Relaxed structures: amorphous Ta65Al27Zr8 oxide

A learned potential made each cell by melting and quenching, and DFT then relaxed it at 0 K.

A cell of the glass, with its volume free (Al9O70Ta21Zr2), relaxed in r2SCAN+rVV10:
102
Lattice="11.2169 0 0 0 11.2169 0 0 0 11.2169" pbc="T T T"
O 4.859 7.964 0.022
O 1.218 1.612 0.24
Ta 9.482 8.533 0.231
O 0.637 4.52 0.34
Ta 5.121 0.809 0.451
O 9.722 2.724 0.583
O 3.313 11.025 0.702
Ta 5.809 3.841 0.963
O 4.462 2.526 1.147
O 7.669 4.72 1.347
O 4.728 5.257 1.277
Ta 11.149 5.831 1.472
Al 4.925 6.963 1.461
O 9.183 9.707 1.625
Ta 1.55 0.41 1.666
O 9.489 7.061 1.703
O 5.741 0.296 2.081
O 8.43 1.111 2.083
Ta 8.763 3.128 2.124
Al 7.984 6.262 2.238
O 1.851 9.761 2.317
O 11.04 0.287 2.373
O 10.092 4.606 2.351
O 6.434 7.08 2.432
O 6.721 2.916 2.574
O 1.217 6.325 2.717
O 2.454 1.397 2.922
O 3.954 7.296 2.85
Ta 9.226 10.99 3.13
Al 6.368 1.328 3.306
O 3.084 4.13 3.587
O 9.313 2.752 3.877
O 8.259 5.715 3.9
Al 5.476 7.568 3.915
O 5.48 9.323 3.926
Ta 1.614 9.375 4.145
O 7.488 0.321 4.208
Zr 2.756 6.147 4.152
O 8.676 9.428 4.288
O 4.908 1.634 4.366
Ta 3.045 2.533 4.412
O 11.088 8.969 4.354
O 10.203 0.317 4.773
O 2.442 7.99 4.992
O 4.684 6.424 5.105
O 1.822 10.959 5.149
Zr 6.817 9.792 5.192
O 1.359 2.265 5.31
O 6.897 7.564 5.279
Al 8.836 2.889 5.496
O 7.111 2.612 5.714
Ta 8.347 6.18 5.678
Al 9.874 9.179 5.705
O 2.123 5.376 5.929
Ta 0.353 0.744 5.98
O 3.875 2.998 6.099
O 9.559 7.474 6.169
Ta 5.492 1.945 6.325
O 9.162 4.463 6.251
O 5.999 0.09 6.493
O 10.065 2.13 6.647
O 5.202 8.817 6.627
O 8.489 9.939 6.8
O 11.074 10.12 6.799
O 6.919 5.671 6.904
Ta 5.456 6.878 6.886
O 3.864 0.562 7.457
Al 4.932 10.238 7.638
O 0.301 4.768 7.659
Ta 2.348 4.978 7.749
O 4.106 5.831 7.669
O 1.043 0.788 7.826
O 5.644 2.894 8.013
Ta 10.178 3.588 7.968
O 2.532 3.171 8.439
Ta 8.218 10.783 8.448
O 7.708 1.364 8.546
O 0.681 8.393 8.558
O 6.18 7.427 8.732
O 6.399 10.08 8.684
Ta 2.749 1.319 8.766
Ta 0.359 10.199 8.829
O 9.967 0.022 8.907
O 8.529 3.994 8.911
O 3.994 9.363 8.92
O 1.935 6.027 9.21
Ta 6.959 3.012 9.322
O 10.987 2.748 9.377
O 2.043 10.789 9.681
Al 1.092 7.36 9.911
O 4.103 1.353 9.992
O 8.336 9.487 9.965
Ta 6.446 8.599 10.103
O 6.061 4.342 10.343
O 10.863 9.603 10.594
Ta 3.498 9.486 10.685
O 5.509 10.25 10.929
O 6.637 1.961 10.994
O 10.927 7.061 11.013
O 2.206 8.225 10.973
Al 0.086 2.907 11.092
O 7.694 7.63 11.211

A cell of the glass, with its volume free (Al9O70Ta21Zr2), relaxed in r2SCAN+rVV10:
102
Lattice="11.0758 0 0 0 11.0758 0 0 0 11.0758" pbc="T T T"
Ta 4.898 1.925 0.246
Al 7.089 8.276 0.516
O 5.388 8.603 0.546
O 2.849 9.541 0.578
O 9.564 6.739 0.954
O 10.313 10.307 1.085
O 10.745 4.215 1.267
O 3.392 2.46 1.428
Ta 1.53 3.253 1.429
O 6.954 4.986 1.625
O 3.309 7.269 1.633
O 0.919 8.024 1.588
O 0.609 1.519 1.722
Al 3.709 5.587 1.652
Ta 11.056 6.243 1.698
O 2.008 5.054 1.958
Ta 8.682 10.186 2.036
O 5.68 1.801 2.21
O 7.626 8.416 2.215
O 8.613 0.977 2.468
Ta 2.719 8.779 2.638
O 4.599 4.561 2.814
O 1.501 10.26 2.917
O 5.711 6.968 3.034
O 4.344 9.523 3.25
O 6.867 10.5 3.186
O 1.946 2.81 3.375
Ta 1.285 0.941 3.508
Zr 4.102 2.632 3.51
Ta 6.519 5.209 3.541
O 10.646 6.652 3.506
O 9.596 9.406 3.5
Ta 7.103 1.447 3.618
O 7.154 3.353 3.744
Ta 6.071 8.693 3.67
O 8.11 6.095 4.04
O 2.332 7.88 4.232
O 3.033 0.837 4.315
Ta 9.201 7.675 4.296
O 5.404 1.36 4.654
O 0.164 1.028 4.991
O 7.425 8.515 5.005
O 5.729 5.165 5.253
O 7.98 1.255 5.392
O 3.591 3.336 5.38
O 5.014 8.06 5.402
Ta 4.302 0.202 5.863
O 0.801 3.551 5.981
O 2.578 5.894 5.95
O 9.772 7.728 6.013
Ta 3.058 7.76 6.012
O 3.209 9.775 5.984
O 5.863 10.283 6.388
Ta 2.548 4.138 6.633
Ta 0.442 1.81 6.768
O 6.18 2.673 6.949
Zr 6.23 4.678 7.075
O 7.168 6.813 7.057
Ta 6.106 8.466 7.095
Ta 7.858 1.899 7.173
O 3.802 1.114 7.312
O 1.797 8.222 7.298
O 1.167 0.174 7.493
O 9.846 1.956 7.473
Al 8.8 7.507 7.473
O 8.202 3.946 7.562
O 4.471 7.197 7.571
O 4.24 4.45 7.718
O 1.87 2.616 7.928
O 7.989 9.007 7.98
Al 1.673 9.714 8.209
O 7.517 0.642 8.487
O 9.614 6.442 8.484
O 2.256 5.385 8.588
Al 9.212 4.83 8.708
Al 2.674 1.166 8.797
O 5.598 9.079 8.871
O 5.952 5.444 9.005
O 3.127 10.369 9.041
Ta 4.067 5.938 9.076
Al 8.178 10.255 9.271
O 10.651 4.104 9.439
O 9.858 10.723 9.383
O 0.828 9.078 9.678
Al 1.11 4.838 9.759
O 3.813 1.999 9.866
O 3.364 7.644 9.889
O 1.325 0.911 10.048
O 8.387 4.441 10.292
Ta 4.462 9.594 10.343
O 6.154 3.135 10.749
O 1.821 3.588 10.721
O 7.177 6.853 10.68
Ta 10.777 0.458 10.752
O 0.988 6.267 10.812
O 5.293 0.103 10.942
Ta 6.651 5.083 10.898
Ta 1.746 8.068 10.892
O 9.665 1.929 10.957
Al 9.792 3.625 10.964
O 4.454 5.392 11.033
O 7.903 9.775 11.06

A cell of the glass, with its volume free (Al9O70Ta21Zr2), relaxed in r2SCAN+rVV10:
102
Lattice="11.2135 0 0 0 11.2135 0 0 0 11.2135" pbc="T T T"
O 0.351 6.607 0.003
O 8.825 6.579 0.125
O 0.618 0.792 0.337
Ta 0.096 2.792 0.265
Ta 8.049 4.796 0.274
Ta 8.073 10.641 0.267
Ta 2.642 0.539 0.543
O 2.274 2.473 0.504
O 5.109 2.938 0.479
O 0.343 9.357 0.743
Al 3.511 3.649 0.953
O 6.543 5.885 1.091
O 7.162 9.078 1.095
O 7.125 0.819 1.169
O 0.653 4.216 1.349
O 2.662 7.539 1.28
Al 11.111 5.802 1.555
Al 6.311 2.272 1.67
O 7.601 3.495 1.725
O 2.661 10.236 1.731
O 9.454 10.603 1.824
Ta 6.757 7.493 2.007
Ta 1.465 8.798 2.049
O 10.122 2.117 2.203
O 9.559 5.171 2.202
O 3.496 1.259 2.34
O 3.609 4.033 2.656
O 0.557 6.977 2.666
Ta 9.169 3.533 3.089
O 8.05 7.127 3.212
Ta 9.441 0.425 3.314
O 5.349 7.649 3.255
O 5.728 2.327 3.352
Ta 3.703 2.51 3.685
O 0.924 9.115 3.874
O 8.288 1.937 3.983
O 8.247 10.544 4.247
O 1.941 2.578 4.432
O 7.797 4.413 4.377
O 10.907 0.342 4.514
O 10.421 3.706 4.528
O 2.837 7.379 4.532
Ta 0.807 7.361 4.7
O 1.293 5.43 4.832
O 10.138 6.943 4.778
Ta 4.591 7.023 4.917
Ta 8.452 6.172 4.994
Zr 6.646 2.685 5.245
O 4.805 5.217 5.261
O 4.556 2.639 5.526
Ta 0.868 3.782 5.473
O 7.075 7.245 5.711
Al 8.013 10.839 5.921
Ta 0.026 0.234 6.435
O 7.003 1.027 6.359
O 0.743 7.848 6.504
O 4.816 8.016 6.469
O 1.799 10.791 6.549
O 0.266 2.04 6.739
O 8.866 5.527 6.66
O 9.531 10.786 6.739
O 2.441 3.547 6.856
O 7.072 9.748 6.871
O 6.31 3.721 7.039
Ta 4.282 4.09 7.077
O 0.221 4.362 7.255
O 3.736 5.844 7.493
Ta 6.901 7.894 7.599
Al 9.792 4.607 7.826
O 4.284 0.084 7.868
Al 1.182 2.978 8.124
O 8.897 3.169 8.057
Al 1.255 8.031 8.118
O 2.783 8.947 8.163
Zr 6.177 11.05 8.224
O 5.947 6.528 8.399
Ta 2.494 11.041 8.359
Al 7.26 3.228 8.512
Ta 4.129 7.493 8.454
O 0.238 11.04 8.513
O 2.207 1.622 8.609
O 8.479 7.846 8.605
O 5.551 8.949 8.633
O 4.326 3.416 8.826
O 10.109 5.823 9.037
O 2.012 6.717 8.988
O 6.376 1.793 9.101
O 0.088 8.586 9.289
O 0.507 3.218 9.74
Ta 9.847 7.395 9.934
O 7.095 10.589 9.917
Al 4.932 2.248 10.013
O 7.181 4.297 9.959
O 2.01 10.515 10.239
O 4.062 7.385 10.327
Ta 11.014 10.482 10.339
O 9.565 0.489 10.593
O 4.116 0.777 10.607
O 9.42 9.263 10.68
Ta 2.369 6.578 10.878
O 3.07 4.938 11.128
O 9.594 3.677 11.211
